Relaxed structures from a DFT study of the reaction O-Hf(MeCp)2(OMe)* + H2O → O-Hf(MeCp)2(OH)* + MeOH (co-reactant's ligand exchange; following O-H* + Hf(MeCp)2Me(OMe) → O-Hf(MeCp)2(OMe)* + CH4; the grafted Hf is bonded to one O of the surface) on α-cristobalite SiO2(101) with 4.9 single silanols per nm²

They can include metastable forms and reference structures, such as a clean host or a free molecule. Learned potentials proposed many of the starting structures, and made any amorphous part.

A slab (C13H32HfO65Si32), relaxed in r2SCAN+rVV10 with the first 40 atoms held:
143
Lattice="12.8567 0 0 -2.0524 12.6918 0 0 0 25" pbc="T T F"
H 7.08 2.814 6
H 3.353 5.987 6
H -0.375 9.16 6
H 8.755 12.333 6
H 1.73 0.184 6.474
H 10.859 3.357 6.474
H 7.132 6.53 6.474
H 3.405 9.703 6.474
O 5.86 1.102 7.332
O 2.133 4.275 7.332
O 11.262 7.448 7.332
O 7.535 10.621 7.332
Si 6.589 2.542 7.355
Si 2.862 5.715 7.355
Si -0.866 8.888 7.355
Si 8.264 12.061 7.355
Si 2.254 0.295 7.843
O 9.267 0.518 7.774
Si 11.383 3.467 7.843
O 5.539 3.691 7.774
Si 7.656 6.64 7.843
O 1.812 6.864 7.774
Si 3.929 9.813 7.843
O 10.941 10.037 7.774
O 0 2.816 7.898
O 9.129 5.989 7.898
O 5.402 9.162 7.898
O 1.675 12.335 7.898
Si 5.232 0.017 8.345
O 2.383 1.84 8.29
Si 1.505 3.19 8.345
O 11.512 5.013 8.29
Si 10.634 6.363 8.345
O 7.785 8.186 8.29
Si 6.907 9.536 8.345
O 4.058 11.358 8.29
O 7.806 2.577 8.414
O 4.078 5.75 8.414
O 0.351 8.923 8.414
O 9.481 12.096 8.414
Si 9.109 1.722 8.845
Si 5.378 4.889 8.848
Si 10.775 11.236 8.849
O 10.408 2.68 8.862
O 6.678 5.848 8.864
Si 1.652 8.066 8.858
O 2.953 9.022 8.863
O -0.774 12.187 8.867
O 5.257 0.643 9.827
O 1.542 3.828 9.826
O 10.675 7.011 9.82
O 6.873 10.183 9.831
O 8.951 1.144 10.342
O 5.201 4.27 10.33
O 10.522 10.655 10.333
O 1.481 7.503 10.366
O 0.131 2.136 11.243
O 9.201 5.351 11.208
Si 4.618 0.415 11.287
Si 0.893 3.565 11.274
Si 10.001 6.758 11.256
O 5.471 8.549 11.314
Si 6.255 9.966 11.31
O 1.809 11.679 11.324
O 3.587 1.623 11.594
O -0.139 4.76 11.616
O 8.986 7.961 11.598
O 5.261 11.165 11.736
Si 11.076 10.826 11.844
Si 9.452 1.379 11.862
Si 5.697 4.502 11.852
Si 1.949 7.701 11.908
O -0.313 10.178 11.943
O 10.912 0.75 12.131
O 7.17 3.892 12.115
O 9.584 2.95 12.222
O 5.809 6.075 12.168
O 3.418 7.083 12.165
O -1.635 12.386 12.238
Si 8.712 4.301 12.345
O 2.051 9.257 12.322
O 5.788 0.497 12.395
Si 12.469 1.084 12.368
O 2.049 3.587 12.407
O 11.157 6.749 12.389
Si 4.974 7.44 12.391
O 7.471 9.975 12.38
Si 1.178 10.62 12.384
Si -0.374 5.895 12.748
Si 8.764 9.086 12.742
O 8.393 0.647 12.822
Si 3.383 2.735 12.753
O 4.661 3.731 12.83
O 0.893 6.893 12.839
O 10.06 10.05 12.841
Si 5.057 12.346 12.836
O -0.145 1.74 13.843
O 8.922 4.984 13.813
O 5.235 7.974 13.902
O 1.084 11.248 13.862
H 6.168 8.053 14.147
H 0.769 1.693 14.16
O 3.072 2.041 14.184
H 9.822 4.935 14.163
O -0.723 5.18 14.173
O 8.398 8.358 14.157
H -0.337 4.311 14.33
H 8.76 7.476 14.298
H 1.793 11.713 14.34
O 4.818 11.819 14.323
H 6.89 2.355 14.39
H 3.716 1.435 14.599
H 3.041 9.258 14.816
H 9.088 1.034 15.213
C 7.109 2.048 15.404
H 4.685 3.336 15.554
H 5.625 9.583 15.71
O 4.454 0.091 15.765
C 8.277 1.366 15.843
C 2.732 9.255 15.861
H 1.723 9.66 15.922
H 2.454 0.506 16.054
H 2.694 8.21 16.179
Hf 4.365 12.42 16.165
C 6.291 2.302 16.527
C 5.101 10.04 16.532
C 5.049 3.124 16.556
C 1.225 12.679 16.551
C 3.7 10.014 16.706
H 0.93 11.635 16.681
H 5.261 4.082 17.039
H 4.246 2.646 17.119
C 8.166 1.171 17.232
H 3.42 0.438 17.539
C 6.92 1.71 17.65
C 5.677 10.828 17.553
H 6.731 11.019 17.682
H 8.893 0.691 17.866
C 3.415 10.794 17.861
H 2.433 10.963 18.277
C 4.627 11.289 18.387
H 6.545 1.74 18.663
H 4.735 11.908 19.264

A slab (C13H32HfO65Si32), relaxed in r2SCAN+rVV10 with the first 40 atoms held:
143
Lattice="12.8567 0 0 -2.0524 12.6918 0 0 0 25" pbc="T T F"
H 7.08 2.814 6
H 3.353 5.987 6
H -0.375 9.16 6
H 8.755 12.333 6
H 1.73 0.184 6.474
H 10.859 3.357 6.474
H 7.132 6.53 6.474
H 3.405 9.703 6.474
O 5.86 1.102 7.332
O 2.133 4.275 7.332
O 11.262 7.448 7.332
O 7.535 10.621 7.332
Si 6.589 2.542 7.355
Si 2.862 5.715 7.355
Si -0.866 8.888 7.355
Si 8.264 12.061 7.355
Si 2.254 0.295 7.843
O 9.267 0.518 7.774
Si 11.383 3.467 7.843
O 5.539 3.691 7.774
Si 7.656 6.64 7.843
O 1.812 6.864 7.774
Si 3.929 9.813 7.843
O 10.941 10.037 7.774
O 0 2.816 7.898
O 9.129 5.989 7.898
O 5.402 9.162 7.898
O 1.675 12.335 7.898
Si 5.232 0.017 8.345
O 2.383 1.84 8.29
Si 1.505 3.19 8.345
O 11.512 5.013 8.29
Si 10.634 6.363 8.345
O 7.785 8.186 8.29
Si 6.907 9.536 8.345
O 4.058 11.358 8.29
O 7.806 2.577 8.414
O 4.078 5.75 8.414
O 0.351 8.923 8.414
O 9.481 12.096 8.414
Si 9.106 1.722 8.848
O 10.409 2.677 8.863
Si 5.377 4.889 8.853
O 6.678 5.846 8.864
Si 1.649 8.065 8.854
O 2.954 9.018 8.865
Si 10.782 11.239 8.855
O -0.774 12.195 8.864
O 5.271 0.664 9.815
O 1.532 3.832 9.823
O 10.668 7.006 9.821
O 6.874 10.167 9.838
O 8.923 1.156 10.346
O 5.183 4.286 10.34
O 1.437 7.499 10.353
O 10.605 10.675 10.362
O 0.099 2.143 11.229
O 9.178 5.341 11.199
O 1.797 11.65 11.219
Si 4.605 0.395 11.251
Si 0.868 3.569 11.263
Si 9.98 6.749 11.25
O 5.478 8.512 11.316
Si 6.245 9.942 11.313
O 3.544 1.578 11.558
O -0.162 4.763 11.605
O 8.967 7.957 11.583
O 5.239 11.135 11.72
Si 9.396 1.378 11.877
Si 5.652 4.486 11.878
Si 1.921 7.677 11.889
Si 11.08 10.867 11.9
O 10.868 0.764 12.125
O 7.133 3.89 12.125
O 3.386 7.043 12.096
O -0.293 10.288 12.149
O 5.761 6.051 12.238
O 9.53 2.946 12.256
Si 8.672 4.309 12.349
O 2.053 9.235 12.298
O -1.686 12.428 12.31
O 5.748 0.454 12.382
Si 12.412 1.129 12.378
O 2.029 3.582 12.391
O 11.131 6.746 12.387
Si 4.925 7.425 12.39
O 7.455 9.957 12.392
Si 1.262 10.639 12.374
Si 3.337 2.686 12.722
Si -0.402 5.888 12.747
Si 8.756 9.07 12.742
O 8.346 0.618 12.823
O 4.616 3.672 12.824
O 0.864 6.891 12.833
O 10.045 10.047 12.836
Si 5.017 12.304 12.84
O -0.23 1.843 13.832
O 8.884 5.03 13.8
O 1.508 11.365 13.822
O 5.066 8.005 13.896
H 3.211 0.963 14.125
O 2.996 1.906 14.116
H 2.427 11.363 14.131
H 0.676 1.811 14.17
H 9.783 4.976 14.154
O -0.752 5.16 14.163
H 8.677 7.391 14.221
H 5.96 8.183 14.211
O 8.434 8.323 14.156
H 8.619 11.879 14.207
H -0.426 4.262 14.287
O 4.738 11.741 14.302
H 6.967 2.183 14.452
H 9.659 2.329 15.065
C 8.512 11.738 15.287
C 6.94 1.903 15.495
H 8.566 10.662 15.495
H 4.037 9.403 15.597
O 7.309 12.293 15.713
H 4.827 1.24 15.768
H 9.359 12.231 15.779
C 9.386 2.51 16.105
H 6.673 9.261 16.065
C 5.808 1.396 16.189
Hf 5.44 12.181 16.165
H 9.437 3.586 16.29
C 8.017 2.001 16.4
C 4.546 9.834 16.444
H 10.131 2.02 16.733
C 5.937 9.762 16.679
C 6.186 1.168 17.523
C 3.972 10.626 17.458
C 7.561 1.505 17.649
H 2.926 10.876 17.557
H 8.379 10.55 17.799
C 6.233 10.481 17.868
H 5.549 0.787 18.306
C 5.017 11.019 18.341
C 7.569 10.611 18.524
H 8.154 1.441 18.551
H 7.662 11.558 19.058
H 4.908 11.62 19.232
H 7.714 9.808 19.251

A slab (C13H32HfO65Si32), relaxed in r2SCAN+rVV10 with the first 40 atoms held:
143
Lattice="12.8567 0 0 -2.0524 12.6918 0 0 0 25" pbc="T T F"
H 7.08 2.814 6
H 3.353 5.987 6
H -0.375 9.16 6
H 8.755 12.333 6
H 1.73 0.184 6.474
H 10.859 3.357 6.474
H 7.132 6.53 6.474
H 3.405 9.703 6.474
O 5.86 1.102 7.332
O 2.133 4.275 7.332
O 11.262 7.448 7.332
O 7.535 10.621 7.332
Si 6.589 2.542 7.355
Si 2.862 5.715 7.355
Si -0.866 8.888 7.355
Si 8.264 12.061 7.355
Si 2.254 0.295 7.843
O 9.267 0.518 7.774
Si 11.383 3.467 7.843
O 5.539 3.691 7.774
Si 7.656 6.64 7.843
O 1.812 6.864 7.774
Si 3.929 9.813 7.843
O 10.941 10.037 7.774
O 0 2.816 7.898
O 9.129 5.989 7.898
O 5.402 9.162 7.898
O 1.675 12.335 7.898
Si 5.232 0.017 8.345
O 2.383 1.84 8.29
Si 1.505 3.19 8.345
O 11.512 5.013 8.29
Si 10.634 6.363 8.345
O 7.785 8.186 8.29
Si 6.907 9.536 8.345
O 4.058 11.358 8.29
O 7.806 2.577 8.414
O 4.078 5.75 8.414
O 0.351 8.923 8.414
O 9.481 12.096 8.414
Si 9.108 1.722 8.845
O 10.407 2.68 8.862
Si 5.378 4.892 8.852
O 6.679 5.848 8.863
Si 1.649 8.063 8.852
O 2.952 9.018 8.865
Si 10.78 11.238 8.853
O -0.775 12.193 8.864
O 5.266 0.657 9.828
O 1.52 3.826 9.825
O 10.671 7.01 9.818
O 6.894 10.156 9.839
O 8.939 1.145 10.341
O 5.188 4.306 10.345
O 1.438 7.476 10.341
O 10.581 10.669 10.353
O 0.036 2.176 11.241
O 9.144 5.39 11.21
Si 9.97 6.783 11.245
O 1.733 11.675 11.186
Si 4.582 0.396 11.263
Si 0.839 3.584 11.262
O 5.444 8.551 11.334
Si 6.243 9.961 11.306
O 3.561 1.608 11.596
O -0.171 4.8 11.591
O 8.973 8.01 11.555
O 5.266 11.193 11.655
Si 9.376 1.408 11.874
Si 5.646 4.532 11.882
Si 1.91 7.684 11.877
Si 11.052 10.882 11.889
O 7.12 3.928 12.15
O 3.372 7.053 12.116
O -0.332 10.275 12.129
O 10.831 0.781 12.195
O 9.525 2.984 12.205
O 5.758 6.098 12.241
O 2.037 9.253 12.233
Si 1.222 10.641 12.33
O -1.702 12.449 12.263
O 5.692 0.382 12.435
Si 12.389 1.141 12.39
O 1.998 3.59 12.39
Si 8.663 4.339 12.351
O 11.111 6.77 12.391
Si 4.904 7.461 12.411
O 7.428 9.966 12.413
Si 3.329 2.735 12.736
Si -0.416 5.916 12.74
Si 8.747 9.092 12.74
O 8.273 0.705 12.809
O 4.595 3.738 12.825
O 0.847 6.92 12.831
O 10.009 10.098 12.845
Si 5.02 12.295 12.831
O -0.2 1.825 13.848
O 8.902 5.019 13.818
O 1.464 11.337 13.784
O 5.028 8.039 13.921
H 9.812 4.979 14.146
O 8.446 8.316 14.139
H 2.39 11.406 14.059
H 0.714 1.775 14.165
O 2.978 2.034 14.166
O -0.769 5.181 14.152
H 8.688 7.384 14.194
H 5.897 8.345 14.201
H 7.758 12.118 14.212
H -0.378 4.314 14.309
O 4.859 11.628 14.266
H 3.432 1.215 14.392
H 6.641 2.424 14.56
H 9.098 2.173 14.828
C 7.628 12.09 15.282
H 10.707 2.218 15.538
H 2.785 10.031 15.542
C 6.392 2.38 15.627
C 9.664 1.958 15.733
H 5.336 2.652 15.738
H 7.64 9.899 15.708
H 1.171 12.186 15.97
C 9.56 0.522 16.125
O 6.627 1.104 16.143
H 6.99 3.135 16.146
C 7.553 10.913 16.07
Hf 5.264 11.996 16.226
C 3.248 10.422 16.435
H 9.292 2.608 16.526
H 4.167 0.843 16.654
H 4.829 8.899 16.812
C 1.744 12.522 16.833
C 4.339 9.815 17.106
C 2.867 11.587 17.136
C 9.388 0.03 17.449
C 7.406 11.309 17.413
H 1.057 12.577 17.68
C 4.625 10.601 18.245
C 3.748 11.707 18.243
H 9.266 0.643 18.331
H 7.358 10.648 18.261
H 5.366 10.392 18.997
H 3.727 12.505 18.973

A slab (C13H32HfO65Si32), relaxed in r2SCAN+rVV10 with the first 40 atoms held:
143
Lattice="12.8567 0 0 -2.0524 12.6918 0 0 0 25" pbc="T T F"
H 7.08 2.814 6
H 3.353 5.987 6
H -0.375 9.16 6
H 8.755 12.333 6
H 1.73 0.184 6.474
H 10.859 3.357 6.474
H 7.132 6.53 6.474
H 3.405 9.703 6.474
O 5.86 1.102 7.332
O 2.133 4.275 7.332
O 11.262 7.448 7.332
O 7.535 10.621 7.332
Si 6.589 2.542 7.355
Si 2.862 5.715 7.355
Si -0.866 8.888 7.355
Si 8.264 12.061 7.355
Si 2.254 0.294 7.843
O 9.266 0.518 7.774
Si 11.383 3.467 7.843
O 5.539 3.691 7.774
Si 7.656 6.64 7.843
O 1.812 6.864 7.774
Si 3.929 9.813 7.843
O 10.942 10.037 7.774
O 0 2.816 7.898
O 9.129 5.989 7.898
O 5.402 9.162 7.898
O 1.675 12.335 7.898
Si 5.232 0.017 8.345
O 2.383 1.84 8.29
Si 1.505 3.19 8.345
O 11.512 5.013 8.29
Si 10.634 6.363 8.345
O 7.785 8.186 8.29
Si 6.907 9.536 8.345
O 4.058 11.358 8.29
O 7.806 2.577 8.414
O 4.078 5.75 8.414
O 0.351 8.923 8.414
O 9.48 12.096 8.414
Si 9.109 1.722 8.845
Si 5.378 4.889 8.848
Si 10.775 11.236 8.849
O 10.408 2.68 8.863
O 6.678 5.849 8.864
Si 1.651 8.065 8.859
O 2.953 9.021 8.863
O -0.774 12.187 8.867
O 5.256 0.642 9.828
O 1.543 3.83 9.826
O 10.675 7.011 9.82
O 6.874 10.184 9.831
O 8.951 1.146 10.343
O 5.202 4.27 10.33
O 10.523 10.657 10.334
O 1.479 7.503 10.366
O 0.13 2.137 11.242
O 9.198 5.354 11.208
Si 4.617 0.417 11.288
Si 0.891 3.567 11.272
Si 10 6.76 11.255
O 5.465 8.554 11.312
Si 6.254 9.969 11.309
O 1.808 11.681 11.329
O 3.588 1.627 11.595
O -0.142 4.761 11.613
O 8.985 7.965 11.593
O 5.262 11.169 11.735
Si 11.074 10.828 11.846
Si 9.451 1.382 11.863
Si 5.695 4.507 11.853
Si 1.946 7.701 11.908
O -0.315 10.18 11.947
O 10.911 0.754 12.134
O 7.167 3.897 12.123
O 9.581 2.953 12.222
O 5.808 6.081 12.161
O 3.415 7.083 12.164
O -1.638 12.388 12.24
Si 8.71 4.305 12.347
O 2.049 9.256 12.324
O 5.787 0.499 12.397
Si 12.468 1.087 12.369
O 2.045 3.589 12.407
O 11.154 6.75 12.39
Si 4.97 7.444 12.388
O 7.468 9.974 12.381
Si 1.178 10.62 12.387
Si -0.376 5.895 12.747
Si 8.763 9.086 12.741
O 8.392 0.65 12.824
Si 3.38 2.74 12.753
O 4.656 3.738 12.83
O 0.891 6.893 12.839
O 10.057 10.052 12.842
Si 5.057 12.349 12.837
O -0.144 1.746 13.844
O 8.925 4.989 13.814
O 5.231 7.977 13.899
O 1.085 11.245 13.866
H 6.164 8.058 14.143
H 0.771 1.707 14.156
O 3.066 2.046 14.184
H 9.828 4.941 14.16
O -0.725 5.177 14.171
O 8.398 8.351 14.153
H -0.341 4.307 14.324
H 8.752 7.465 14.285
H 1.794 11.712 14.342
O 4.818 11.822 14.324
H 6.897 2.351 14.378
H 3.708 1.44 14.601
H 3.021 9.146 14.917
H 9.088 1.034 15.226
C 7.106 2.049 15.396
H 4.725 3.392 15.512
H 5.56 9.566 15.703
O 4.447 0.091 15.768
C 8.271 1.368 15.847
C 2.679 9.262 15.944
H 1.697 9.733 15.927
H 2.432 0.443 16.023
Hf 4.359 12.426 16.163
H 2.559 8.258 16.361
C 6.28 2.31 16.51
C 5.037 3.131 16.521
C 5.067 10.04 16.535
C 1.218 12.679 16.552
C 3.672 10.035 16.748
H 0.963 11.633 16.743
H 4.205 2.627 17.014
H 5.22 4.063 17.062
C 8.149 1.184 17.236
H 3.391 0.497 17.514
C 5.681 10.833 17.53
C 6.901 1.726 17.642
H 6.741 11.012 17.628
H 8.872 0.709 17.881
C 3.427 10.833 17.901
H 2.461 11.02 18.343
C 4.66 11.314 18.389
H 6.521 1.766 18.653
H 4.8 11.941 19.256

A slab (C13H32HfO65Si32), relaxed in r2SCAN+rVV10 with the first 40 atoms held:
143
Lattice="12.8567 0 0 -2.0524 12.6918 0 0 0 27.5" pbc="T T F"
H 7.08 2.814 6
H 3.353 5.987 6
H -0.375 9.16 6
H 8.755 12.333 6
H 1.73 0.184 6.474
H 10.859 3.357 6.474
H 7.132 6.53 6.474
H 3.405 9.703 6.474
O 5.86 1.102 7.332
O 2.133 4.275 7.332
O 11.262 7.448 7.332
O 7.535 10.621 7.332
Si 6.589 2.542 7.355
Si 2.862 5.715 7.355
Si -0.866 8.888 7.355
Si 8.264 12.061 7.355
Si 2.254 0.295 7.843
O 9.267 0.518 7.773
Si 11.383 3.467 7.843
O 5.539 3.691 7.773
Si 7.656 6.64 7.843
O 1.812 6.864 7.773
Si 3.929 9.813 7.843
O 10.941 10.037 7.773
O 0 2.816 7.898
O 9.129 5.989 7.898
O 5.402 9.162 7.898
O 1.675 12.335 7.898
Si 5.232 0.017 8.345
O 2.383 1.84 8.29
Si 1.505 3.19 8.345
O 11.512 5.013 8.29
Si 10.634 6.363 8.345
O 7.785 8.186 8.29
Si 6.907 9.536 8.345
O 4.058 11.358 8.29
O 7.806 2.577 8.414
O 4.078 5.75 8.414
O 0.351 8.923 8.414
O 9.481 12.096 8.414
Si 9.109 1.722 8.845
Si 5.378 4.89 8.848
Si 10.775 11.236 8.849
O 10.408 2.68 8.862
O 6.678 5.849 8.864
Si 1.652 8.066 8.858
O 2.953 9.021 8.863
O -0.774 12.187 8.867
O 5.256 0.642 9.828
O 1.542 3.828 9.826
O 10.675 7.011 9.82
O 6.873 10.183 9.831
O 8.951 1.145 10.343
O 5.201 4.27 10.329
O 10.522 10.655 10.333
O 1.48 7.502 10.365
O 0.131 2.136 11.244
O 9.201 5.351 11.209
Si 4.617 0.416 11.288
Si 0.892 3.565 11.274
Si 10.001 6.758 11.256
O 5.468 8.551 11.312
Si 6.255 9.967 11.309
O 1.808 11.68 11.326
O 3.588 1.624 11.595
O -0.139 4.759 11.616
O 8.985 7.96 11.597
O 5.261 11.166 11.735
Si 11.074 10.826 11.844
Si 9.451 1.38 11.862
Si 5.696 4.505 11.851
Si 1.948 7.7 11.907
O -0.314 10.177 11.944
O 10.911 0.751 12.132
O 7.168 3.894 12.117
O 9.582 2.95 12.225
O 5.81 6.078 12.163
O 3.418 7.082 12.163
O -1.636 12.385 12.239
Si 8.711 4.302 12.347
O 2.05 9.256 12.32
O 5.787 0.497 12.397
Si 12.469 1.084 12.368
O 2.048 3.587 12.408
O 11.156 6.75 12.389
Si 4.973 7.442 12.388
O 7.47 9.974 12.38
Si 1.178 10.619 12.384
Si -0.374 5.895 12.748
Si 8.763 9.085 12.742
O 8.393 0.647 12.823
Si 3.382 2.737 12.753
O 4.659 3.735 12.829
O 0.893 6.893 12.838
O 10.058 10.05 12.841
Si 5.057 12.346 12.837
O -0.144 1.74 13.844
O 8.921 4.987 13.814
O 5.234 7.975 13.9
O 1.084 11.244 13.864
H 6.167 8.055 14.144
H 0.77 1.696 14.159
O 3.074 2.044 14.186
H 9.821 4.936 14.165
O -0.724 5.181 14.173
O 8.397 8.355 14.156
H -0.335 4.315 14.332
H 8.755 7.471 14.294
H 1.795 11.708 14.339
O 4.818 11.818 14.324
H 6.891 2.352 14.389
H 3.716 1.437 14.601
H 3.034 9.25 14.827
H 9.09 1.034 15.213
C 7.109 2.046 15.403
H 4.703 3.351 15.545
H 5.624 9.581 15.71
O 4.456 0.092 15.771
C 8.278 1.364 15.843
C 2.731 9.249 15.873
H 1.721 9.651 15.94
H 2.458 0.512 16.066
H 2.698 8.205 16.196
Hf 4.366 12.419 16.165
C 6.291 2.299 16.525
C 5.045 3.116 16.55
C 5.102 10.039 16.533
C 1.228 12.68 16.558
C 3.701 10.014 16.711
H 0.931 11.635 16.683
H 4.231 2.621 17.082
H 5.242 4.062 17.062
C 8.166 1.171 17.231
H 3.427 0.432 17.548
C 6.919 1.71 17.649
C 5.68 10.829 17.551
H 6.735 11.02 17.676
H 8.893 0.692 17.867
C 3.419 10.795 17.865
H 2.439 10.966 18.283
C 4.633 11.292 18.387
H 6.547 1.741 18.662
H 4.743 11.911 19.264

A slab (C13H34HfO66Si32), relaxed in r2SCAN+rVV10 with the first 40 atoms held:
146
Lattice="12.8567 0 0 -2.0524 12.6918 0 0 0 27.5" pbc="T T F"
H 7.08 2.814 6
H 3.353 5.987 6
H -0.375 9.16 6
H 8.755 12.333 6
H 1.73 0.184 6.474
H 10.859 3.357 6.474
H 7.132 6.53 6.474
H 3.405 9.703 6.474
O 5.86 1.102 7.332
O 2.133 4.275 7.332
O 11.262 7.448 7.332
O 7.535 10.621 7.332
Si 6.589 2.542 7.355
Si 2.862 5.715 7.355
Si -0.866 8.888 7.355
Si 8.264 12.061 7.355
Si 2.254 0.295 7.843
O 9.267 0.518 7.773
Si 11.383 3.467 7.843
O 5.539 3.691 7.773
Si 7.656 6.64 7.843
O 1.812 6.864 7.773
Si 3.929 9.813 7.843
O 10.941 10.037 7.773
O 0 2.816 7.898
O 9.129 5.989 7.898
O 5.402 9.162 7.898
O 1.675 12.335 7.898
Si 5.232 0.017 8.345
O 2.383 1.84 8.29
Si 1.505 3.19 8.345
O 11.512 5.013 8.29
Si 10.634 6.363 8.345
O 7.785 8.186 8.29
Si 6.907 9.536 8.345
O 4.058 11.358 8.29
O 7.806 2.577 8.414
O 4.078 5.75 8.414
O 0.351 8.923 8.414
O 9.481 12.096 8.414
Si 9.108 1.722 8.842
Si 5.381 4.891 8.844
O 10.407 2.679 8.862
O 6.678 5.852 8.863
Si 1.65 8.066 8.859
O 2.953 9.019 8.863
Si 10.775 11.238 8.85
O -0.774 12.187 8.866
O 5.28 0.62 9.84
O 1.534 3.801 9.839
O 10.679 7.006 9.82
O 6.876 10.191 9.83
O 8.93 1.141 10.332
O 5.219 4.265 10.323
O 10.518 10.674 10.341
O 1.459 7.513 10.366
O 0.084 2.102 11.238
O 9.188 5.335 11.192
Si 9.999 6.735 11.248
Si 4.618 0.384 11.29
Si 0.874 3.517 11.281
O 5.45 8.548 11.268
Si 6.247 9.96 11.302
O 1.765 11.666 11.281
O 3.592 1.604 11.573
O -0.146 4.723 11.623
O 8.979 7.934 11.586
Si 5.686 4.513 11.85
O 5.276 11.16 11.762
Si 9.413 1.378 11.854
Si 1.926 7.689 11.911
Si 11.055 10.824 11.86
O -0.332 10.181 11.962
O 10.861 0.712 12.118
O 3.401 7.077 12.134
O 9.578 2.947 12.211
O 7.155 3.902 12.16
O 5.798 6.088 12.151
Si 8.708 4.298 12.346
O -1.671 12.377 12.301
Si 12.41 1.07 12.378
O 2.015 3.498 12.428
O 11.149 6.719 12.384
Si 4.953 7.45 12.356
O 2.013 9.239 12.358
O 7.458 9.928 12.379
Si 1.173 10.618 12.372
O 5.74 0.407 12.451
Si -0.384 5.862 12.749
Si 8.758 9.046 12.737
O 8.325 0.698 12.814
Si 3.388 2.699 12.755
O 4.631 3.744 12.8
O 0.883 6.859 12.835
O 10.04 10.026 12.84
Si 5.05 12.319 12.89
O -0.252 1.768 13.84
O 8.951 4.986 13.808
O 5.196 8.017 13.855
O 1.249 11.251 13.86
H 1.223 12.208 13.979
H 9.868 4.966 14.121
H 6.117 8.194 14.086
O 3.232 1.946 14.179
O -0.752 5.152 14.171
O 8.406 8.311 14.152
H 7.869 11.526 14.155
H 0.6 1.63 14.269
H -0.37 4.283 14.335
H 8.7 7.398 14.252
O 4.949 11.794 14.387
H 6.105 2.574 14.478
H 4.068 2.018 14.722
H 9.438 1.309 15.051
H 3.562 9.503 15.227
C 7.826 11.82 15.191
O 5.587 2.348 15.257
C 9.616 0.438 15.662
H 6.099 1.665 15.752
H 5.859 8.559 16.242
C 3.97 9.745 16.196
H 8.166 9.913 16.275
C 7.962 10.972 16.308
Hf 5.569 11.69 16.291
H 1.409 10.768 16.365
H 2.206 12.324 16.515
C 5.206 9.278 16.709
O 6.737 0.663 16.941
C 2.091 11.344 16.988
C 9.635 0.419 17.076
C 3.397 10.631 17.131
C 7.795 11.772 17.475
H 8.742 2.296 17.591
H 5.923 2.268 17.923
C 9.502 1.608 17.963
H 10.45 2.152 18.003
C 5.388 9.856 17.988
H 1.626 11.5 17.963
C 6.164 1.215 18.101
C 4.289 10.701 18.24
H 5.241 0.695 18.377
H 7.87 11.432 18.497
H 6.218 9.676 18.652
H 6.855 1.161 18.948
H 9.244 1.324 18.984
H 4.137 11.293 19.13
